Relaxed structures: BaLaF5

In BaLaF5, one Ba atom in 6 was replaced by K or Y. All runs used one cell of 42 atoms, in which the atoms and the lattice relaxed.

K substituting for Ba in BaLaF5 (C2/c), 1 in 6, spin-polarized, relaxed in r2SCAN:
42
Lattice="-4.8211 0 6.11 1.9687 -8.3987 6.0995 1.9687 8.3987 6.0995" pbc="T T T"
F -1.463 0.693 3.737
F -0.24 -2.109 4.573
La -2.511 -1.269 4.595
Ba -0.243 2.98 4.557
F 0.938 0.656 5.48
F -3.671 0.577 5.589
F 1.91 -3.098 6.147
F -0.334 5.226 6.091
F -0.254 -5.206 6.16
F -1.532 -0.661 6.738
Ba -0.368 -2.98 7.629
La -2.647 1.283 7.638
La 1.91 1.283 7.619
F -0.368 2.115 7.629
Ba 1.892 5.397 7.649
F 1.894 -6.294 7.86
F 0.795 -0.661 8.52
F -3.775 -0.654 8.557
F -0.482 -5.206 9.098
F -2.646 -3.098 9.111
F 1.744 3.149 9.117
F 1.873 -3.171 9.156
F -2.711 3.192 9.162
F -0.402 5.226 9.167
F 2.934 0.577 9.669
F -1.675 0.656 9.778
K -2.779 -5.4 10.684
F -0.496 -2.109 10.684
La -2.779 -1.29 10.684
La 1.774 -1.269 10.663
Ba -0.493 2.98 10.7
F -2.779 6.242 10.684
F 0.727 0.693 11.52
F -0.511 -5.25 12.24
F -2.847 3.192 12.206
F -0.641 5.227 12.201
F -1.782 -0.654 12.811
F 2.69 -0.681 12.844
F -0.661 2.105 13.497
Ba -0.66 -3.002 13.708
La 1.6 1.292 13.728
F 0.511 -0.681 14.613

K substituting for Ba in BaLaF5 (C2/c), 1 in 6, spin-polarized, relaxed in PBEsol:
42
Lattice="-4.8012 0 6.0832 1.9424 -8.3433 6.0584 1.9424 8.3433 6.0584" pbc="T T T"
F -1.472 0.697 3.721
F -0.249 -2.08 4.532
Ba -0.252 2.962 4.525
La -2.502 -1.257 4.573
F 0.923 0.659 5.439
F -3.646 0.572 5.565
F -0.279 -5.168 6.134
F 1.88 -3.065 6.107
F -0.342 5.188 6.051
F -1.535 -0.669 6.702
Ba -0.382 -2.967 7.583
La -2.641 1.268 7.597
La 1.877 1.268 7.57
F -0.382 2.071 7.583
Ba 1.862 5.358 7.604
F 1.866 -6.274 7.811
F 0.772 -0.669 8.465
F -3.764 -0.649 8.511
F -0.484 -5.168 9.033
F 1.703 3.132 9.048
F 1.842 -3.154 9.102
F -2.644 -3.065 9.059
F -2.709 3.174 9.107
F -0.421 5.188 9.116
F 2.882 0.572 9.602
F -1.686 0.659 9.728
K -2.782 -5.354 10.625
F -0.515 -2.08 10.635
La -2.782 -1.275 10.625
La 1.739 -1.257 10.594
Ba -0.512 2.962 10.641
F -2.782 6.22 10.625
F 0.708 0.697 11.446
F -2.856 3.174 12.143
F -0.664 5.189 12.123
F -0.524 -5.212 12.177
F -1.801 -0.649 12.739
F 2.64 -0.683 12.762
F -0.687 2.069 13.415
Ba -0.684 -2.985 13.621
La 1.561 1.28 13.642
F 0.482 -0.683 14.522

Y substituting for Ba in BaLaF5 (C2/c), 1 in 6, spin-polarized, relaxed in r2SCAN:
42
Lattice="-4.7208 0 6.0637 1.9679 -8.295 6.0847 1.9679 8.295 6.0847" pbc="T T T"
F -1.335 0.633 3.688
La -2.47 -1.231 4.628
Ba -0.239 2.929 4.578
F -0.201 -2.125 4.778
F 0.964 0.662 5.484
F 0.163 -5.329 5.913
F -0.353 5.182 6.047
F -1.455 -0.605 6.732
Ba -0.327 -2.94 7.597
La -2.62 1.286 7.59
La 1.966 1.286 7.604
F -0.327 2.21 7.597
Ba 1.897 5.346 7.551
F 1.845 -6.126 7.915
F -3.641 -0.736 8.52
F 0.801 -0.605 8.463
F 1.821 -3.217 9.071
F -2.626 3.158 9.136
F -0.301 5.182 9.147
F 2.039 3.221 9.216
F -0.817 -5.329 9.281
F -2.623 -3.391 9.276
F -1.618 0.662 9.71
F 2.992 1 9.861
F -0.453 -2.125 10.416
Y -2.687 -5.292 10.629
La -2.687 -1.289 10.629
La 1.816 -1.231 10.566
Ba -0.415 2.929 10.616
F -2.687 6.082 10.629
F -1.678 -7.295 11.418
F 0.681 0.633 11.506
F -2.752 -3.391 11.982
F -0.726 -5.074 12.063
F -2.749 3.158 12.122
F -0.508 5.078 12.208
F -1.734 -0.736 12.738
F 2.809 -0.638 12.74
F -0.531 2.169 13.364
Ba -0.583 -2.949 13.728
La 1.641 1.191 13.682
F 0.473 -0.638 14.624

Y substituting for Ba in BaLaF5 (C2/c), 1 in 6, spin-polarized, relaxed in PBEsol:
42
Lattice="-4.7257 0 6.0564 1.9257 -8.2339 6.0428 1.9257 8.2339 6.0428" pbc="T T T"
F -1.353 0.617 3.686
Ba -0.265 2.909 4.547
La -2.476 -1.214 4.612
F -0.23 -2.086 4.787
F 0.936 0.667 5.441
F 0.122 -5.285 5.889
F 1.91 3.16 6.017
F -0.393 5.155 6.011
F -1.525 -0.616 6.723
La 1.92 1.289 7.542
Ba 1.841 5.296 7.516
Ba -0.364 -2.909 7.559
La -2.648 1.289 7.576
F -0.364 2.167 7.559
F 1.794 -6.089 7.921
F 0.797 -0.616 8.396
F -3.668 -0.738 8.48
F 1.784 -3.176 9.014
F -2.639 3.16 9.102
F -0.335 5.155 9.107
F -0.851 -5.285 9.23
F -2.676 -3.363 9.237
F 1.941 3.184 9.157
F -1.665 0.667 9.677
F 2.919 0.95 9.781
F -0.499 -2.086 10.332
La 1.747 -1.214 10.506
Y -2.727 -5.274 10.587
La -2.727 -1.281 10.587
Ba -0.463 2.909 10.571
F -2.727 6.082 10.587
F -1.722 -7.284 11.38
F 0.624 0.617 11.432
F -2.778 -3.363 11.938
F -0.744 -5.049 12.004
F -0.587 5.058 12.147
F -1.786 -0.738 12.695
F 2.715 -0.646 12.677
F -0.597 2.145 13.24
Ba -0.644 -2.938 13.645
La 1.561 1.19 13.602
F 0.408 -0.646 14.527
